Relaxed crystal structures

Pb2BiAuTe2S3 (Pmmn), relaxed in r2SCAN+rVV10:
{"group": "Pmmn", "origin": 2, "cell": {"a": 4.087, "b": 12.363, "c": 9.433}, "sites": [["Pb", "4e", 0.25, 0.5783, 0.1841], ["Bi", "2a", 0.25, 0.25, 0.1404], ["Au", "2b", 0.25, 0.75, 0.5062], ["Te", "4e", 0.25, 0.1093, 0.4889], ["S", "2a", 0.25, 0.25, 0.8637], ["S", "4e", 0.25, 0.5919, 0.887]]}

Zr6RuTe2 (P-62m), relaxed in r2SCAN+rVV10:
{"group": "P-62m", "cell": {"a": 7.857, "c": 3.616}, "sites": [["Zr", "3g", 0.2474, 0, 0.5], ["Zr", "3f", 0.5937, 0, 0], ["Ru", "1a", 0, 0, 0], ["Te", "2d", "1/3", "2/3", 0.5]]}

SrAc2Te3S3 (Pmmn), relaxed in r2SCAN+rVV10:
{"group": "Pmmn", "origin": 2, "cell": {"a": 4.35, "b": 12.996, "c": 9.188}, "sites": [["Ac", "4e", 0.25, 0.5816, 0.3101], ["Sr", "2a", 0.25, 0.25, 0.3148], ["Te", "2b", 0.25, 0.75, -0.0019], ["Te", "4e", 0.25, 0.0851, 0.0006], ["S", "2a", 0.25, 0.25, 0.6364], ["S", "4e", 0.25, 0.5793, 0.6322]]}

BaAc2Te3S3 (Pmmn), relaxed in r2SCAN+rVV10:
{"group": "Pmmn", "origin": 2, "cell": {"a": 4.367, "b": 13.154, "c": 9.333}, "sites": [["Ac", "4e", 0.25, 0.5828, 0.3123], ["Ba", "2a", 0.25, 0.25, 0.3061], ["Te", "2b", 0.25, 0.75, 0.0065], ["Te", "4e", 0.25, 0.0832, -0.003], ["S", "2a", 0.25, 0.25, 0.6382], ["S", "4e", 0.25, 0.573, 0.6304]]}

Rb2Te7 (P4/m), relaxed in r2SCAN+rVV10:
{"group": "P4/m", "cell": {"a": 11.061, "c": 6.249}, "sites": [["Rb", "4k", 0.3054, 0.2263, 0.5], ["Te", "1a", 0, 0, 0], ["Te", "1b", 0, 0, 0.5], ["Te", "4j", 0.234, 0.85, 0], ["Te", "4j", 0.3859, 0.0749, 0], ["Te", "4j", 0.4596, 0.6933, 0]]}

KAcThTe4S2 (I4mm), relaxed in r2SCAN+rVV10:
{"group": "I4mm", "cell": {"a": 4.444, "c": 28.024}, "sites": [["K", "2a", 0, 0, 0], ["Ac", "2a", 0, 0, 0.691], ["Th", "2a", 0, 0, 0.3169], ["Te", "4b", 0, 0.5, 0.0974], ["Te", "4b", 0, 0.5, 0.4019], ["S", "2a", 0, 0, 0.7959], ["S", "2a", 0, 0, 0.2169]]}

SrY2Te3Se3 (Pmmn), relaxed in r2SCAN+rVV10:
{"group": "Pmmn", "origin": 2, "cell": {"a": 4.24, "b": 12.92, "c": 8.968}, "sites": [["Y", "4e", 0.25, 0.5848, 0.3131], ["Sr", "2a", 0.25, 0.25, 0.2929], ["Te", "2b", 0.25, 0.75, 0.021], ["Te", "4e", 0.25, 0.0821, -0.0105], ["Se", "2a", 0.25, 0.25, 0.6297], ["Se", "4e", 0.25, 0.571, 0.6326]]}

KAc5Te6S6 (Pmm2), relaxed in r2SCAN+rVV10:
{"group": "Pmm2", "cell": {"a": 4.361, "b": 13.087, "c": 9.248}, "sites": [["K", "1a", 0, 0, 0.3], ["Ac", "1d", 0.5, 0.5, 0.6814], ["Ac", "2g", 0, 0.3299, 0.2994], ["Ac", "2h", 0.5, 0.1638, 0.6766], ["Te", "1b", 0, 0.5, -0.0115], ["Te", "1c", 0.5, 0, 0.9868], ["Te", "2g", 0, 0.1642, 0.9841], ["Te", "2h", 0.5, 0.3318, -0.0157], ["S", "1a", 0, 0, 0.6314], ["S", "1d", 0.5, 0.5, 0.3586], ["S", "2g", 0, 0.3372, 0.6251], ["S", "2h", 0.5, 0.1861, 0.3632]]}

RaAc2Te3S3 (Pmmn), relaxed in r2SCAN+rVV10:
{"group": "Pmmn", "origin": 2, "cell": {"a": 4.377, "b": 13.246, "c": 9.442}, "sites": [["Ac", "4e", 0.25, 0.5833, 0.313], ["Ra", "2a", 0.25, 0.25, 0.304], ["Te", "2b", 0.25, 0.75, 0.0124], ["Te", "4e", 0.25, 0.0824, -0.0059], ["S", "2a", 0.25, 0.25, 0.6395], ["S", "4e", 0.25, 0.5697, 0.6287]]}

RaAc2Te3S3 (Pmmn), relaxed in rev-vdW-DF2:
{"group": "Pmmn", "origin": 2, "cell": {"a": 4.376, "b": 13.23, "c": 9.394}, "sites": [["Ac", "4e", 0.25, 0.5834, 0.3126], ["Ra", "2a", 0.25, 0.25, 0.3051], ["Te", "2b", 0.25, 0.75, 0.0122], ["Te", "4e", 0.25, 0.0822, -0.0052], ["S", "2a", 0.25, 0.25, 0.6414], ["S", "4e", 0.25, 0.5698, 0.6296]]}

RaAc2Te3S3 (C2/m), relaxed in r2SCAN+rVV10:
{"group": "C2/m", "cell": {"a": 18.658, "b": 6.217, "c": 9.411, "beta": 90.52}, "sites": [["Ra", "4i", 0.9172, 0, 0.3108], ["Ac", "4i", 0.2517, 0, 0.3102], ["Ac", "4i", 0.582, 0, 0.3088], ["Te", "4g", 0, 0.2522, 0], ["Te", "8j", 0.1673, 0.2513, 0.0015], ["S", "4i", 0.9067, 0, 0.6473], ["S", "4i", 0.2578, 0, 0.6284], ["S", "4i", 0.5821, 0, 0.6227]]}

RaAc2Te3S3 (P21/m), relaxed in r2SCAN+rVV10:
{"group": "P2_1/m", "cell": {"a": 13.268, "b": 4.376, "c": 10.467, "beta": 115.5}, "sites": [["Ra", "2e", 0.8529, 0.25, 0.3071], ["Ac", "2e", 0.1881, 0.25, 0.3108], ["Ac", "2e", 0.5198, 0.25, 0.3116], ["Te", "2e", 0.9158, 0.25, -0.0053], ["Te", "2e", 0.2539, 0.25, 0.0121], ["Te", "2e", 0.5806, 0.25, -0.0053], ["S", "2e", 0.9453, 0.25, 0.6392], ["S", "2e", 0.3097, 0.25, 0.6264], ["S", "2e", 0.6237, 0.25, 0.6306]]}
